Relaxed structures: Fm-3m TiN(100) on P63/mmc Er(10-10)

11 cells of TiN(100) on 5 of Er(10-10), with [01-3] along [1-21-3]; the film is strained by +2.4% and −2.5% in the plane and +0.3% along its normal. The learned potential PET-MAD placed the film on the substrate, for up to three pairs of terminations. DFT then relaxed up to 6 Å on each side of the interface, with the rest of the substrate held and the rest of the film rigid, and the same atoms of each slab alone.

The interface (40 Er, 66 N and 66 Ti atoms), relaxed in r2SCAN+rVV10:
172
Lattice="3.5685 5.5164 0 -14.2739 5.5164 0 0 0 38.4" pbc="T T F"
Er -8.933 4.136 7.609
Er -5.364 4.136 7.609
Er -1.796 4.136 7.609
Er 1.773 4.136 7.609
Er -8.933 9.652 7.609
Er -0.012 1.374 8.75
Er -10.717 6.891 8.75
Er -7.149 6.891 8.75
Er -3.58 6.891 8.75
Er -0.012 6.891 8.75
Er -7.143 4.136 10.726
Er -3.574 4.136 10.726
Er -0.006 4.136 10.726
Er -10.711 9.652 10.726
Er -7.143 9.652 10.726
Er -1.789 1.377 11.827
Er -12.494 6.893 11.827
Er -8.926 6.893 11.827
Er -5.357 6.893 11.827
Er -1.789 6.893 11.827
Er -8.916 4.128 13.916
Er -1.801 4.107 13.968
Er 1.804 4.164 13.984
Er -5.335 4.161 14.066
Er -8.962 9.618 14.061
Er 0.031 1.481 14.813
Er -10.714 6.782 14.787
Er -0.033 6.807 14.807
Er -7.142 6.91 14.786
Er -3.562 6.952 14.793
Er -0.011 4.17 17.196
Er -7.348 4.438 17.313
Er -6.946 9.406 17.292
Er -3.399 4.088 17.395
Er -10.886 9.747 17.406
Er -1.785 1.402 17.62
Er -12.334 6.586 17.641
Er -5.15 6.674 17.598
Er -9.143 7.165 17.592
Er -1.957 7.263 17.632
N 0.803 2.898 19.787
N -7.597 4.886 19.796
N -0.804 5.411 19.787
N -6.681 8.942 19.794
N -1.786 1.398 19.903
N -5.966 2.36 19.869
N -3.403 3.907 19.857
N -11.88 5.952 19.869
N -5.041 6.424 19.887
N -9.237 7.405 19.886
N -10.875 9.922 19.859
Ti -1.295 3.445 20.033
Ti -5.505 4.376 19.996
Ti 1.29 4.866 20.033
Ti -9.725 5.384 20.018
Ti -7.142 6.915 20.026
Ti -4.555 8.445 20.02
Ti -8.769 9.453 19.997
Ti 0.259 0.913 20.078
Ti -3.832 1.882 20.075
Ti -2.929 5.879 20.065
Ti -11.342 7.949 20.067
Ti -6.007 2.398 22.035
N -5.516 4.403 22.034
Ti -7.613 4.907 22.031
N -9.732 5.411 22.039
Ti -11.84 5.914 22.036
Ti -5.029 6.408 22.036
N -7.139 6.914 22.03
Ti -9.249 7.42 22.037
N -4.545 8.417 22.04
Ti -6.663 8.921 22.032
N -8.762 9.425 22.035
N 0.32 0.898 22.066
Ti -1.786 1.397 22.063
N -3.892 1.897 22.064
Ti 0.809 2.904 22.073
N -1.303 3.4 22.055
Ti -3.416 3.902 22.061
N 1.299 4.912 22.055
Ti -0.811 5.407 22.072
N -2.926 5.909 22.064
N -11.351 7.92 22.067
Ti -10.863 9.927 22.062
Ti 0.319 0.901 24.137
Ti -3.888 1.894 24.137
Ti -1.297 3.411 24.142
Ti -5.525 4.404 24.137
Ti 1.295 4.901 24.142
Ti -9.723 5.405 24.131
Ti -2.925 5.915 24.14
Ti -7.138 6.914 24.126
Ti -11.348 7.912 24.141
Ti -4.551 8.422 24.131
Ti -8.749 9.424 24.138
N -1.785 1.397 24.186
N -6.003 2.4 24.173
N 0.811 2.901 24.18
N -3.41 3.906 24.177
N -7.623 4.908 24.165
N -0.812 5.411 24.18
N -11.84 5.911 24.173
N -5.032 6.413 24.171
N -9.242 7.415 24.172
N -6.652 8.92 24.165
N -10.865 9.922 24.177
N 0.324 0.896 26.254
Ti -1.787 1.398 26.284
N -3.893 1.899 26.254
Ti -6.004 2.401 26.284
Ti 0.808 2.903 26.284
N -1.298 3.403 26.254
Ti -3.409 3.906 26.284
N -5.515 4.406 26.254
Ti -7.627 4.909 26.284
N 1.297 4.908 26.254
N -9.732 5.409 26.254
Ti -0.814 5.41 26.284
Ti -11.844 5.912 26.284
N -2.92 5.911 26.254
Ti -5.031 6.413 26.284
N -7.137 6.914 26.254
Ti -9.248 7.416 26.284
N -11.354 7.917 26.254
N -4.542 8.418 26.254
Ti -6.653 8.921 26.284
N -8.759 9.421 26.254
Ti -10.87 9.924 26.284
Ti 0.323 0.894 28.365
N -1.785 1.396 28.386
Ti -3.894 1.897 28.365
N -6.002 2.398 28.386
N 0.811 2.9 28.386
Ti -1.299 3.401 28.365
N -3.406 3.903 28.386
Ti -5.516 4.404 28.365
N -7.624 4.906 28.386
Ti 1.296 4.905 28.365
Ti -9.733 5.407 28.365
N -0.811 5.407 28.386
N -11.841 5.909 28.386
Ti -2.921 5.909 28.365
N -5.029 6.41 28.386
Ti -7.138 6.911 28.365
N -9.246 7.413 28.386
Ti -11.355 7.914 28.365
Ti -4.543 8.416 28.365
N -6.651 8.918 28.386
Ti -8.76 9.419 28.365
N -10.868 9.921 28.386
Ti -1.783 1.395 30.367
Ti -6 2.398 30.367
Ti 0.812 2.899 30.367
Ti -3.405 3.902 30.367
Ti -7.622 4.905 30.367
Ti -0.81 5.407 30.367
Ti -11.84 5.908 30.367
Ti -5.027 6.41 30.367
Ti -9.245 7.413 30.367
Ti -6.649 8.917 30.367
Ti -10.867 9.92 30.367
N 0.326 0.895 30.554
N -3.891 1.898 30.554
N -1.296 3.403 30.554
N -5.513 4.405 30.554
N 1.3 4.907 30.554
N -9.73 5.409 30.554
N -2.918 5.91 30.554
N -7.135 6.913 30.554
N -11.352 7.916 30.554
N -4.54 8.417 30.554
N -8.757 9.42 30.554

The strained slab of Fm-3m TiN(100) alone (66 N and 66 Ti atoms), relaxed in r2SCAN+rVV10:
132
Lattice="3.5685 5.5164 0 -14.2739 5.5164 0 0 0 24" pbc="T T F"
N -1.781 1.398 6.676
N -5.999 2.401 6.676
N 0.814 2.902 6.676
N -3.403 3.905 6.676
N -7.621 4.908 6.676
N -0.808 5.41 6.676
N -11.838 5.911 6.676
N -5.025 6.413 6.676
N -9.243 7.415 6.676
N -6.647 8.92 6.676
N -10.865 9.923 6.676
Ti 0.327 0.896 6.852
Ti -3.89 1.899 6.852
Ti -1.295 3.404 6.852
Ti -5.512 4.407 6.852
Ti 1.301 4.908 6.852
Ti -9.729 5.41 6.852
Ti -2.917 5.911 6.852
Ti -7.134 6.914 6.852
Ti -11.351 7.917 6.852
Ti -4.539 8.419 6.852
Ti -8.756 9.421 6.852
N 0.328 0.896 8.823
N -3.89 1.899 8.823
N -1.294 3.404 8.823
N -5.512 4.407 8.823
N 1.301 4.908 8.823
N -9.729 5.41 8.823
N -2.917 5.911 8.823
N -7.133 6.914 8.823
N -11.351 7.917 8.823
N -4.538 8.418 8.823
N -8.756 9.422 8.823
Ti -1.781 1.398 8.866
Ti -5.998 2.401 8.865
Ti 0.814 2.902 8.865
Ti -3.402 3.905 8.865
Ti -7.621 4.908 8.866
Ti -0.807 5.41 8.866
Ti -11.837 5.911 8.865
Ti -5.025 6.413 8.865
Ti -9.242 7.416 8.866
Ti -6.647 8.92 8.866
Ti -10.864 9.923 8.865
Ti 0.328 0.896 10.913
Ti -3.89 1.899 10.913
Ti -1.294 3.404 10.913
Ti -5.512 4.407 10.913
Ti 1.301 4.909 10.913
Ti -9.729 5.41 10.913
Ti -2.917 5.911 10.913
Ti -7.133 6.914 10.913
Ti -11.351 7.917 10.913
Ti -4.538 8.419 10.913
Ti -8.756 9.422 10.913
N -1.781 1.398 10.974
N -5.998 2.401 10.974
N 0.814 2.903 10.974
N -3.403 3.905 10.974
N -7.62 4.908 10.974
N -0.808 5.41 10.974
N -11.838 5.911 10.974
N -5.025 6.413 10.974
N -9.242 7.416 10.974
N -6.647 8.92 10.974
N -10.865 9.923 10.974
N 0.329 0.896 13.045
N -3.888 1.899 13.045
N -1.293 3.404 13.045
N -5.51 4.407 13.045
N 1.303 4.908 13.045
N -9.727 5.41 13.045
N -2.915 5.911 13.045
N -7.132 6.914 13.045
N -11.349 7.917 13.045
N -4.537 8.419 13.045
N -8.754 9.422 13.045
Ti -1.782 1.399 13.075
Ti -5.999 2.402 13.075
Ti 0.813 2.903 13.075
Ti -3.404 3.906 13.075
Ti -7.621 4.909 13.075
Ti -0.809 5.41 13.075
Ti -11.838 5.912 13.075
Ti -5.026 6.413 13.075
Ti -9.243 7.417 13.075
Ti -6.648 8.921 13.075
Ti -10.865 9.924 13.075
Ti 0.328 0.894 15.156
N -1.779 1.396 15.177
Ti -3.889 1.897 15.156
N -5.997 2.399 15.177
N 0.816 2.901 15.177
Ti -1.294 3.402 15.156
N -3.401 3.904 15.177
Ti -5.511 4.404 15.156
N -7.619 4.907 15.177
Ti 1.302 4.906 15.156
Ti -9.728 5.408 15.156
N -0.806 5.408 15.177
N -11.836 5.909 15.177
Ti -2.916 5.909 15.156
N -5.023 6.411 15.177
Ti -7.133 6.912 15.156
N -9.241 7.414 15.177
Ti -11.35 7.915 15.156
Ti -4.538 8.416 15.156
N -6.645 8.918 15.177
Ti -8.755 9.419 15.156
N -10.863 9.921 15.177
Ti -1.778 1.395 17.158
Ti -5.995 2.398 17.158
Ti 0.817 2.9 17.158
Ti -3.4 3.903 17.158
Ti -7.617 4.906 17.158
Ti -0.805 5.407 17.158
Ti -11.835 5.909 17.158
Ti -5.022 6.41 17.158
Ti -9.239 7.413 17.158
Ti -6.644 8.918 17.158
Ti -10.861 9.921 17.158
N 0.332 0.895 17.344
N -3.886 1.899 17.344
N -1.29 3.403 17.344
N -5.508 4.406 17.344
N 1.305 4.907 17.344
N -9.725 5.409 17.344
N -2.913 5.91 17.344
N -7.13 6.913 17.344
N -11.347 7.916 17.344
N -4.535 8.418 17.344
N -8.752 9.421 17.344
